Relaxed surfaces of CaAg5Al7 (Imm2)

Miller indices refer to the conventional cell with roughly a = 5.5 Å, b = 9.4 Å, c = 9.1 Å. A slab's termination, or an adsorbate's site, needn't be the most stable one. Unless it was free, the lattice is the bulk crystal's, which may come from another functional.

A (101) slab (15 Ag, 21 Al and 3 Ca atoms), relaxed in r2SCAN with the first 13 atoms held:
39
Lattice="7.0298 0 0 0.9893 6.9598 0 0 0 27.7702" pbc="T T F"
Ag 3.589 3.115 12.212
Al 7.957 6.906 12.499
Ag 4.324 0.606 13.166
Al 6.106 2.599 13.157
Ag 1.209 4.196 13.166
Al 3.432 5.68 13.157
Al 1.651 1.433 13.87
Al 6.14 5.329 14.255
Ca 3.722 3.231 15.529
Ag 7.17 3.268 15.506
Ag 4.245 6.639 15.506
Al 5.903 0.792 15.558
Al 1.615 5.733 15.558
Ag 6.004 5.211 7.853
Al 3.933 3.414 8.348
Ag 6.4 2.483 8.404
Ag 3.359 5.986 8.404
Al 4.371 0.716 8.485
Al 1.882 1.633 8.487
Al 1.324 4.227 8.485
Al 7.905 6.861 9.062
Ag 5.461 1.453 10.808
Ag 2.207 5.202 10.808
Al 2.725 0.603 10.947
Al 0.981 2.613 10.947
Ca 5.798 5.032 10.867
Ag 1.43 1.241 16.917
Al 5.776 5.013 17.359
Ag 6.044 2.313 17.821
Ag 3.141 5.658 17.821
Al 3.947 0.763 17.868
Al 1.311 3.8 17.868
Al 7.472 6.485 18.784
Al 3.983 3.457 19.144
Al 6.573 3.911 20.082
Al 4.797 5.957 20.082
Ca 1.642 1.425 20.231
Ag 5.111 1.347 20.276
Ag 2.052 4.87 20.276

A (101) slab (15 Ag, 21 Al and 3 Ca atoms), relaxed in r2SCAN with the first 15 atoms held:
39
Lattice="7.0298 0 0 0.9893 6.9598 0 0 0 28.741" pbc="T T F"
Al 1.651 1.433 11.827
Al 6.14 5.329 12.212
Al 5.903 0.792 13.516
Ca 3.722 3.231 13.486
Ag 7.17 3.268 13.463
Al 1.615 5.733 13.516
Ag 4.245 6.639 13.463
Ag 1.442 1.251 14.871
Al 5.81 5.042 15.158
Al 3.959 0.735 15.816
Ag 6.091 2.332 15.825
Al 1.285 3.816 15.816
Ag 3.166 5.702 15.825
Al 7.522 6.529 16.529
Al 3.993 3.465 16.914
Al 0.309 0.268 7.678
Ag 5.364 1.505 8.672
Ag 2.245 5.099 8.672
Ca 5.851 5.078 8.759
Al 2.677 0.557 8.995
Al 0.928 2.572 8.995
Ag 3.52 3.055 10.112
Al 7.977 6.923 10.479
Ag 4.355 0.614 11.147
Al 6.039 2.644 11.088
Ag 1.221 4.225 11.147
Al 3.467 5.607 11.088
Al 6.526 3.91 18.145
Al 4.789 5.91 18.145
Ca 1.61 1.398 18.245
Ag 5.114 1.364 18.176
Ag 2.07 4.872 18.176
Al 3.692 3.204 19.9
Ag 7.613 6.607 20.006
Al 6.19 2.208 20.515
Al 3.057 5.818 20.515
Ag 3.977 0.569 20.562
Ag 1.123 3.857 20.562
Al 5.636 4.891 20.698

A (110) slab (15 Ag, 21 Al and 3 Ca atoms), relaxed in r2SCAN with the first 13 atoms held:
39
Lattice="7.0298 0 0 -1.1581 6.9337 0 0 0 27.906" pbc="T T F"
Ag 6.181 3.646 12.23
Ag 3.335 0.104 12.315
Al 0.661 1.188 12.272
Ca 2.733 3.635 12.272
Al 4.82 6.1 12.272
Al 0.295 5.644 13.587
Al 4.914 1.862 13.947
Ag 0.452 3.119 14.632
Ag 5.102 4.56 14.6
Al 3.003 6.131 14.632
Ag 2.266 1.008 14.663
Al 6.666 0.378 15.316
Al 2.969 3.38 15.676
Ag 1.261 1.764 7.459
Ag 4.326 5.217 7.502
Ca 4.805 1.834 7.567
Al -0.187 4.277 7.641
Al 1.509 6.354 7.784
Al 2.378 3.857 8.707
Al -1.124 6.878 9.023
Ag 2.625 1.342 9.931
Ag 0.227 2.684 9.904
Al 5.085 4.244 9.898
Ag 3.279 6.113 9.952
Al 0.622 5.433 10.457
Al 5.139 1.541 10.967
Al 5.629 2.916 16.818
Ca 0.638 5.421 16.814
Al 3.885 0.941 16.921
Ag 4.115 5.518 16.95
Ag 1.184 1.845 17.074
Al 2.745 3.694 18.723
Al 6.773 0.175 18.774
Ag 5.293 4.543 19.273
Al 2.256 1.041 19.422
Al 4.812 1.981 19.36
Ag 3.016 6.308 19.364
Ag 0.319 2.769 19.564
Al 0.64 5.349 19.972

A (010) slab (15 Ag, 21 Al and 3 Ca atoms), relaxed in r2SCAN with the first 13 atoms held:
39
Lattice="5.4948 0 0 0 9.0859 0 0 0 27.5067" pbc="T T F"
Al 2.747 4.49 12.118
Al 2.747 0.045 12.821
Ag 1.38 6.852 13.013
Ag 4.115 6.852 13.013
Ag 1.367 2.309 13.157
Ag 4.128 2.309 13.157
Al 0 4.588 13.349
Al 0 9.032 14.052
Al 2.747 1.316 15.389
Al 0 2.466 15.389
Ca 2.747 4.546 15.389
Ag 0 6.413 15.389
Al 2.747 7.752 15.389
Al 0 0.01 7.778
Ag 1.342 2.261 8.406
Ag 4.153 2.261 8.406
Al 0 4.555 8.379
Ag 1.347 6.865 8.51
Ag 4.148 6.865 8.51
Al 2.747 0.025 8.672
Al 2.747 4.49 9.305
Al 2.747 6.992 10.738
Ag 2.747 1.888 10.774
Al 0 3.225 10.82
Al 0 5.861 10.806
Ca 0 0.003 10.903
Al 0 9.052 16.739
Al 0 4.588 17.456
Ag 1.374 2.303 17.6
Ag 4.121 2.303 17.6
Ag 1.388 6.87 17.735
Ag 4.107 6.87 17.735
Al 2.747 0.053 18.147
Al 2.747 4.549 18.876
Ca 0 0.014 20.025
Al 0 3.252 19.973
Al 0 5.888 20.015
Ag 2.747 2.155 20.053
Al 2.747 7.057 20.15

A (011) slab (10 Ag, 14 Al and 2 Ca atoms), relaxed in r2SCAN with the first 9 atoms held:
26
Lattice="5.4948 0 0 2.7474 6.4707 0 0 0 26.6302" pbc="T T F"
Al 2.747 2.345 11.697
Al 5.495 4.195 11.724
Al 2.747 5.141 12.518
Ag 5.495 1.405 12.65
Ca 2.747 0.094 13.98
Ag 4.115 3.405 14.006
Ag 6.875 3.405 14.006
Al 5.495 1.576 15.382
Al 2.747 5.104 15.461
Ca 5.495 0.021 7.582
Ag 4.123 3.244 7.64
Ag 6.867 3.244 7.64
Al 2.747 1.447 8.885
Al 5.495 5.037 8.913
Al 2.747 4.216 9.822
Al 5.495 2.272 9.873
Ag 1.382 0.007 10.691
Ag 4.113 0.007 10.691
Al 2.747 2.416 16.278
Al 5.495 4.274 16.255
Ag 1.38 0.113 17.203
Ag 4.114 0.113 17.203
Al 5.495 2.363 18.176
Al 2.747 4.434 18.241
Ag 2.747 1.937 18.875
Al 5.495 4.924 18.887
